Relaxed surfaces of Sr3Ge2 (P4/mbm)

Miller indices refer to the conventional cell with roughly a = 8.2 Å, c = 4.7 Å. A slab's termination, or an adsorbate's site, needn't be the most stable one. Unless it was free, the lattice is the bulk crystal's, which may come from another functional.

A (110) slab (8 Ge and 12 Sr atoms, net moment 1.2 μB), relaxed in r2SCAN:
20
Lattice="4.8057 0 0 0 11.5947 0 0 0 26.9947" pbc="T T F"
Sr 0 11.285 7.693
Sr 2.403 2.95 8.783
Ge 0 8.849 9.58
Sr 2.403 6.725 10.228
Ge 0 1.563 10.469
Ge 0 4.23 10.485
Sr 2.403 10.771 10.684
Ge 0 8.703 11.997
Sr 2.403 2.897 12.484
Sr 0 5.808 13.36
Sr 0 0.01 13.635
Sr 2.403 8.694 14.511
Ge 0 2.906 14.997
Sr 2.403 4.974 16.31
Ge 0 7.36 16.526
Ge 0 10.028 16.51
Sr 2.403 0.927 16.767
Ge 0 3.051 17.414
Sr 2.403 8.747 18.211
Sr 0 5.488 19.302

A (110) slab (8 Ge and 12 Sr atoms, net moment 1.5 μB), relaxed in r2SCAN with the first 6 atoms held:
20
Lattice="4.8057 0 0 0 11.5947 0 0 0 26.0606" pbc="T T F"
Ge 0 2.899 11.876
Sr 2.403 8.696 12.563
Sr 0 0 13.497
Sr 0 5.797 13.497
Sr 2.403 2.899 14.431
Ge 0 8.696 15.118
Sr 0 0.297 7.641
Sr 0 5.5 7.641
Sr 2.403 8.696 8.804
Ge 0 2.899 9.379
Ge 0 7.367 10.485
Ge 0 10.025 10.485
Sr 2.403 0.914 10.572
Sr 2.403 4.884 10.572
Ge 0 1.566 16.434
Ge 0 4.232 16.434
Sr 2.403 6.641 16.689
Sr 2.403 10.751 16.689
Ge 0 8.696 17.488
Sr 2.403 2.899 18.047

A (100) slab (8 Ge and 12 Sr atoms, net moment 0.8 μB), relaxed in r2SCAN:
20
Lattice="4.8057 0 0 0 8.1987 0 0 0 30.4764" pbc="T T F"
Sr 2.403 4.955 7.75
Ge 0 3.177 8.515
Sr 0 0.102 8.902
Ge 0 5.164 10.002
Sr 2.403 2.672 10.66
Sr 2.403 6.875 11.771
Ge 0 0.948 12.221
Sr 0 4.197 13.228
Ge 0 7.368 14.095
Sr 2.403 1.442 14.571
Sr 2.403 5.541 15.906
Ge 0 3.269 16.382
Sr 0 0.097 17.249
Ge 0 5.047 18.255
Sr 2.403 2.776 18.705
Sr 2.403 6.771 19.816
Ge 0 1.065 20.474
Sr 0 4.201 21.575
Ge 0 7.276 21.962
Sr 2.403 0.855 22.726

A (001) slab (12 Ge and 18 Sr atoms, net moment 2.2 μB), relaxed in r2SCAN with the first 10 atoms held:
30
Lattice="8.1987 0 0 0 8.1987 0 0 0 27.4142" pbc="T T F"
Sr 0 0 12.506
Ge 5.003 0.904 12.506
Ge 0.904 3.196 12.506
Sr 4.099 4.099 12.506
Ge 7.295 5.003 12.506
Ge 3.196 7.295 12.506
Sr 2.71 1.389 14.909
Sr 6.81 2.71 14.909
Sr 1.389 5.489 14.909
Sr 5.489 6.81 14.909
Sr 0 0 7.345
Sr 4.099 4.099 7.345
Ge 4.933 0.834 7.956
Ge 0.834 3.265 7.956
Ge 7.365 4.933 7.956
Ge 3.265 7.365 7.956
Sr 2.622 1.478 10.181
Sr 6.721 2.622 10.181
Sr 1.478 5.577 10.181
Sr 5.577 6.721 10.181
Sr 0 0 17.222
Sr 4.099 4.099 17.222
Ge 5.034 0.935 17.348
Ge 0.935 3.165 17.348
Ge 7.264 5.034 17.348
Ge 3.165 7.264 17.348
Sr 2.646 1.453 19.467
Sr 6.746 2.646 19.467
Sr 1.453 5.553 19.467
Sr 5.553 6.746 19.467

A (201) slab (16 Ge and 24 Sr atoms, net moment 0.3 μB), relaxed in r2SCAN:
40
Lattice="8.1987 0 0 0 12.6332 0 0 0 26.1312" pbc="T T F"
Ge 7.127 1.566 7.917
Ge 5.171 7.883 7.917
Sr 5.618 4.632 8.026
Sr 6.68 10.948 8.026
Sr 3.988 0.919 8.301
Sr 0.111 7.235 8.301
Ge 0.86 0.394 8.985
Sr 1.232 3.654 9.032
Ge 3.24 6.711 8.985
Sr 2.867 9.971 9.032
Ge 7.287 5.298 10.768
Ge 5.011 11.615 10.768
Sr 6.723 1.947 11.147
Sr 5.575 8.263 11.147
Sr 4.052 4.682 11.458
Sr 0.047 10.999 11.458
Sr 2.716 1.085 12.048
Sr 1.384 7.402 12.048
Ge 0.889 4.043 12.227
Ge 3.21 10.36 12.227
Ge 4.988 2.601 13.905
Ge 7.31 8.917 13.905
Sr 6.815 5.558 14.083
Sr 5.483 11.875 14.083
Sr 8.152 1.961 14.673
Sr 4.146 8.278 14.673
Sr 2.624 4.697 14.984
Sr 1.476 11.013 14.984
Ge 3.188 1.346 15.363
Ge 0.911 7.662 15.363
Sr 5.331 2.989 17.099
Ge 4.959 6.249 17.147
Sr 6.967 9.306 17.099
Ge 7.339 12.566 17.147
Sr 8.087 5.725 17.83
Sr 4.211 12.042 17.83
Sr 1.519 2.012 18.106
Sr 2.58 8.328 18.106
Ge 3.027 5.077 18.215
Ge 1.072 11.394 18.215

A (110) slab (8 Ge and 12 Sr atoms, net moment 0.8 μB), relaxed in RPBE:
20
Lattice="4.8303 0 0 0 11.8717 0 0 0 27.2717" pbc="T T F"
Sr 0 11.566 7.681
Sr 2.415 3.002 8.819
Ge 0 9.046 9.611
Sr 2.415 6.894 10.26
Ge 0 1.601 10.56
Ge 0 4.329 10.555
Sr 2.415 11.028 10.717
Ge 0 8.924 12.106
Sr 2.415 2.973 12.618
Sr 0 5.954 13.473
Sr 0 0.019 13.799
Sr 2.415 8.909 14.654
Ge 0 2.989 15.166
Sr 2.415 5.092 16.555
Ge 0 7.536 16.711
Ge 0 10.265 16.716
Sr 2.415 0.959 17.012
Ge 0 3.11 17.661
Sr 2.415 8.938 18.453
Sr 0 5.63 19.59

A (110) slab with C added as an adsorbate (1 C, 16 Ge and 24 Sr atoms, net moment 0.7 μB), relaxed in RPBE with the first 26 atoms held:
41
Lattice="9.6606 0 0 0 11.8717 0 0 0 27.2717" pbc="T T F"
Sr 0 11.566 6.431
Sr 4.83 11.566 6.431
Sr 2.415 3.002 7.569
Sr 7.245 3.002 7.569
Ge 0 9.046 8.361
Ge 4.83 9.046 8.361
Sr 2.415 6.894 9.01
Sr 7.245 6.894 9.01
Ge 0 1.601 9.31
Ge 4.83 1.601 9.31
Ge 0 4.329 9.305
Ge 4.83 4.329 9.305
Sr 2.415 11.028 9.467
Sr 7.245 11.028 9.467
Ge 0 8.924 10.856
Ge 4.83 8.924 10.856
Sr 2.415 2.973 11.368
Sr 7.245 2.973 11.368
Sr 0 5.954 12.223
Sr 4.83 5.954 12.223
Sr 0 0.019 12.549
Sr 4.83 0.019 12.549
Sr 2.415 8.909 13.404
Sr 7.245 8.909 13.404
Ge 0 2.989 13.916
Ge 4.83 2.989 13.916
Ge 0.001 7.504 15.07
Ge 0 10.241 15.402
Sr 2.232 5.024 15.456
Sr 7.433 5.025 15.457
Ge 4.83 7.454 15.543
Ge 4.83 10.073 15.585
Sr 2.474 0.73 15.816
Sr 7.188 0.73 15.816
Ge 0.001 2.736 16.373
Ge 4.832 2.999 16.373
C 0.007 6.724 16.882
Sr 2.055 8.509 17.26
Sr 7.602 8.514 17.262
Sr 4.83 5.414 18.416
Sr 9.657 5.07 18.689

A (110) slab with C added as an adsorbate (1 C, 16 Ge and 24 Sr atoms), relaxed in RPBE with the first 26 atoms held:
41
Lattice="9.6606 0 0 0 11.8717 0 0 0 27.2717" pbc="T T F"
Sr 0 11.566 6.431
Sr 4.83 11.566 6.431
Sr 2.415 3.002 7.569
Sr 7.245 3.002 7.569
Ge 0 9.046 8.361
Ge 4.83 9.046 8.361
Sr 2.415 6.894 9.01
Sr 7.245 6.894 9.01
Ge 0 1.601 9.31
Ge 4.83 1.601 9.31
Ge 0 4.329 9.305
Ge 4.83 4.329 9.305
Sr 2.415 11.028 9.467
Sr 7.245 11.028 9.467
Ge 0 8.924 10.856
Ge 4.83 8.924 10.856
Sr 2.415 2.973 11.368
Sr 7.245 2.973 11.368
Sr 0 5.954 12.223
Sr 4.83 5.954 12.223
Sr 0 0.019 12.549
Sr 4.83 0.019 12.549
Sr 2.415 8.909 13.404
Sr 7.245 8.909 13.404
Ge 0 2.989 13.916
Ge 4.83 2.989 13.916
Ge 0 7.465 15.167
Sr 2.504 5.034 15.273
Sr 7.156 5.034 15.273
Ge 4.83 10.277 15.425
Ge 4.83 7.523 15.458
Ge 0 10.082 15.61
Sr 2.486 1.009 15.721
Sr 7.174 1.009 15.721
Ge 0 3.2 16.42
Ge 4.83 3.088 16.46
C 0 8.394 16.973
Sr 2.547 8.989 17.333
Sr 7.114 8.989 17.333
Sr 0 6.122 18.2
Sr 4.83 5.608 18.36

A (110) slab (16 Ge and 24 Sr atoms, net moment 1.9 μB), relaxed in RPBE with the first 26 atoms held:
40
Lattice="9.6606 0 0 0 11.8717 0 0 0 27.2717" pbc="T T F"
Sr 0 11.566 6.431
Sr 4.83 11.566 6.431
Sr 2.415 3.002 7.569
Sr 7.245 3.002 7.569
Ge 0 9.046 8.361
Ge 4.83 9.046 8.361
Sr 2.415 6.894 9.01
Sr 7.245 6.894 9.01
Ge 0 1.601 9.31
Ge 4.83 1.601 9.31
Ge 0 4.329 9.305
Ge 4.83 4.329 9.305
Sr 2.415 11.028 9.467
Sr 7.245 11.028 9.467
Ge 0 8.924 10.856
Ge 4.83 8.924 10.856
Sr 2.415 2.973 11.368
Sr 7.245 2.973 11.368
Sr 0 5.954 12.223
Sr 4.83 5.954 12.223
Sr 0 0.019 12.549
Sr 4.83 0.019 12.549
Sr 2.415 8.909 13.404
Sr 7.245 8.909 13.404
Ge 0 2.989 13.916
Ge 4.83 2.989 13.916
Sr 2.414 5.083 15.283
Sr 7.246 5.084 15.277
Ge 4.832 7.545 15.463
Ge 9.659 7.545 15.458
Ge 0 10.265 15.464
Ge 4.831 10.263 15.465
Sr 2.415 0.977 15.751
Sr 7.246 0.978 15.753
Ge 0.001 3.117 16.417
Ge 4.83 3.118 16.415
Sr 2.414 8.939 17.209
Sr 7.247 8.945 17.213
Sr 4.842 5.632 18.33
Sr 9.648 5.632 18.331
